Relaxed surfaces of SbCu3Te4 (I-42m)

Miller indices refer to the conventional cell with roughly a = 6.0 Å, c = 12.1 Å. A slab's termination, or an adsorbate's site, needn't be the most stable one. Unless it was free, the lattice is the bulk crystal's, which may come from another functional.

A (102) slab with H added as an adsorbate (12 Cu, 1 H, 4 Sb and 16 Te atoms), relaxed in RPBE with the first 16 atoms held:
33
Lattice="6.2184 0 0 0 17.5263 0 0 0 21.2121" pbc="T T F"
Sb 3.373 2.09 5.895
Te 1.574 8.63 5.938
Te 1.554 4.265 6.024
Te 1.497 17.477 5.985
Te 1.755 13.181 6.222
Cu 2.744 6.442 6.611
Cu 2.628 10.857 6.602
Cu 2.844 15.421 6.681
Te 4.958 15.335 8.113
Cu 0.173 0.052 8.237
Cu 0.082 4.182 8.165
Te 4.546 11.176 8.227
Cu 0.137 13.095 8.219
Te 4.677 6.253 8.266
Sb 0.026 8.7 8.304
Te 4.753 2.103 8.425
Te 1.628 4.341 10.294
Sb 3.139 15.305 10.432
Te 1.514 0.188 10.47
Cu 3.159 2.247 10.539
Cu 3.269 6.403 10.476
Cu 3.214 10.87 10.458
Te 1.506 12.869 10.47
Te 1.794 8.642 10.605
Cu 5.945 8.445 12.088
Cu 5.846 13.21 12.135
Cu 5.816 17.479 12.137
Te 4.894 10.81 12.475
Te 4.632 2.152 12.68
Sb 0.228 4.333 12.824
Te 4.539 6.451 12.768
Te 4.602 15.317 12.851
H 3.815 10.828 13.775

A (102) slab with H added as an adsorbate (12 Cu, 1 H, 4 Sb and 16 Te atoms), relaxed in RPBE with the first 16 atoms held:
33
Lattice="6.2184 0 0 0 17.5263 0 0 0 21.2121" pbc="T T F"
Sb 3.373 2.09 5.895
Te 1.574 8.63 5.938
Te 1.554 4.265 6.024
Te 1.497 17.477 5.985
Te 1.755 13.181 6.222
Cu 2.744 6.442 6.611
Cu 2.628 10.857 6.602
Cu 2.844 15.421 6.681
Te 4.958 15.335 8.113
Cu 0.173 0.052 8.237
Cu 0.082 4.182 8.165
Te 4.546 11.176 8.227
Cu 0.137 13.095 8.219
Te 4.677 6.253 8.266
Sb 0.026 8.7 8.304
Te 4.753 2.103 8.425
Te 1.631 4.341 10.292
Sb 3.12 15.3 10.42
Te 1.523 0.193 10.456
Cu 3.161 2.256 10.535
Cu 3.281 6.4 10.471
Te 1.915 8.681 10.524
Cu 3.262 10.998 10.523
Te 1.445 12.891 10.495
Cu 6.16 8.131 11.96
Cu 5.737 13.18 12.114
Cu 5.82 17.476 12.11
H 5.81 9.866 12.295
Te 4.631 2.135 12.677
Sb 0.234 4.296 12.826
Te 4.539 6.411 12.778
Te 4.566 11.008 12.772
Te 4.571 15.348 12.827

A (102) slab (12 Cu, 4 Sb and 16 Te atoms), relaxed in RPBE with the first 16 atoms held:
32
Lattice="6.2184 0 0 0 17.5263 0 0 0 21.2121" pbc="T T F"
Sb 3.373 2.09 5.895
Te 1.574 8.63 5.938
Te 1.554 4.265 6.024
Te 1.497 17.477 5.985
Te 1.755 13.181 6.222
Cu 2.744 6.442 6.611
Cu 2.628 10.857 6.602
Cu 2.844 15.421 6.681
Te 4.958 15.335 8.113
Cu 0.173 0.052 8.237
Cu 0.082 4.182 8.165
Te 4.546 11.176 8.227
Cu 0.137 13.095 8.219
Te 4.677 6.253 8.266
Sb 0.026 8.7 8.304
Te 4.753 2.103 8.425
Te 1.646 4.32 10.286
Te 1.571 0.169 10.446
Sb 3.136 15.248 10.408
Cu 3.193 2.238 10.548
Cu 3.283 6.371 10.479
Cu 3.241 10.854 10.491
Te 1.433 12.773 10.484
Te 1.847 8.612 10.599
Cu 5.95 8.529 12.031
Cu 5.733 13.094 12.106
Cu 5.854 17.504 12.098
Te 4.86 10.768 12.488
Te 4.667 2.156 12.689
Te 4.609 6.47 12.729
Sb 0.269 4.332 12.815
Te 4.679 15.319 12.778
